Relaxed surfaces of Nb2MoSe (P4/nmm)

Miller indices refer to the conventional cell with roughly a = 3.3 Å, c = 13.6 Å. A slab's termination, or an adsorbate's site, needn't be the most stable one. Unless it was free, the lattice is the bulk crystal's, which may come from another functional.

A (001) slab (2 Mo, 4 Nb and 2 Se atoms), relaxed in r2SCAN:
8
Lattice="3.3231 0 0 0 3.3231 0 0 0 25.1962" pbc="T T F"
Se 2.492 2.492 7.391
Nb 0.831 0.831 8.651
Mo 2.492 2.492 10.22
Nb 0.831 0.831 11.725
Nb 2.492 2.492 13.471
Mo 0.831 0.831 14.976
Nb 2.492 2.492 16.545
Se 0.831 0.831 17.805
